Relaxed surfaces of Al2AsP (P-4m2)

Miller indices refer to the conventional cell with roughly a = 4.0 Å, c = 5.6 Å. A slab's termination, or an adsorbate's site, needn't be the most stable one. Unless it was free, the lattice is the bulk crystal's, which may come from another functional.

A (100) slab (8 Al, 4 As and 4 P atoms), relaxed in r2SCAN with the first 8 atoms held:
16
Lattice="3.9433 0 0 0 5.5781 0 0 0 27.7215" pbc="T T F"
P 1.972 2.789 10.903
Al 0 4.138 10.903
As 0 0 12.875
Al 1.972 1.44 12.875
P 1.972 2.789 14.847
Al 0 4.138 14.847
As 0 0 16.818
Al 1.972 1.44 16.818
P 1.972 2.661 6.84
Al 0 3.768 7.375
As 0 0.03 8.924
Al 1.972 1.472 8.883
P 1.972 2.826 18.764
Al 0 4.186 18.88
Al 1.972 1.037 20.272
As 0 5.449 20.993

A (112) slab (14 Al, 7 As and 7 P atoms), relaxed in r2SCAN:
28
Lattice="5.5766 0 0 0 7.8876 0 0 0 25.8154" pbc="T T F"
As 0.096 3.973 6.737
P 0.04 7.857 6.875
Al 4.556 1.954 7.432
Al 4.466 5.929 7.457
Al 1.283 3.985 8.896
Al 1.317 7.846 8.862
As 2.695 1.983 8.961
P 2.699 5.906 8.991
As 5.524 0.007 10.923
P 5.513 3.941 10.907
Al 4.119 5.886 10.929
Al 4.104 2.005 10.98
P 2.708 1.975 12.908
Al 1.31 3.91 12.864
As 2.703 5.918 12.908
Al 1.31 0.039 12.952
Al 4.104 1.944 14.835
P 5.513 0.008 14.909
As 5.524 3.942 14.892
Al 4.119 5.951 14.886
P 2.699 5.931 16.824
As 2.695 1.966 16.854
Al 1.283 7.851 16.92
Al 1.317 3.99 16.953
Al 4.556 1.995 18.384
Al 4.466 5.907 18.358
P 0.04 3.98 18.94
As 0.096 7.863 19.078

A (113) slab (28 Al, 14 As and 14 P atoms), relaxed in r2SCAN:
56
Lattice="5.5766 0 0 0 20.1085 0 0 0 24.7488" pbc="T T F"
As 4.877 19.493 7.284
P 3.066 13.825 7.477
P 5.463 3.678 7.642
Al 4.281 1.698 8.006
Al 2.206 11.671 8.115
As 5.459 7.815 8.214
Al 2.105 15.728 8.317
Al 4.418 5.643 8.479
As 3.03 18.107 8.489
Al 3.981 9.752 8.868
Al 1.144 19.66 9.04
P 0.079 11.534 9.185
Al 4.411 13.54 9.394
P 2.502 1.481 9.463
Al 1.186 3.455 9.61
As 0.168 15.625 9.844
As 2.56 5.441 10.015
Al 1.114 7.454 10.343
Al 4.273 17.514 10.545
P 2.645 9.245 10.821
P 0 19.371 11.078
Al 1.32 11.17 11.176
Al 4.06 1.129 11.32
As 2.855 13.154 11.366
As 5.424 3.121 11.637
Al 1.482 15.101 11.87
Al 3.987 5.107 12.033
P 5.441 6.962 12.374
P 2.834 17.016 12.374
Al 3.987 8.817 12.716
Al 1.482 18.932 12.879
As 5.424 10.803 13.112
As 2.855 0.77 13.382
Al 4.06 12.795 13.428
Al 1.32 2.754 13.573
P 0 14.661 13.67
P 2.645 4.679 13.928
Al 4.273 16.518 14.204
Al 1.114 6.47 14.406
As 2.56 8.483 14.734
As 0.168 18.408 14.905
Al 1.186 10.469 15.139
P 2.502 12.443 15.285
Al 4.411 0.384 15.354
P 0.079 2.39 15.564
Al 1.144 14.373 15.709
Al 3.981 4.172 15.881
Al 4.418 8.281 16.27
As 3.03 15.925 16.26
Al 2.105 18.305 16.432
As 5.459 6.109 16.535
Al 2.206 2.253 16.634
Al 4.281 12.226 16.743
P 5.463 10.246 17.107
P 3.066 0.099 17.272
As 4.877 14.54 17.465
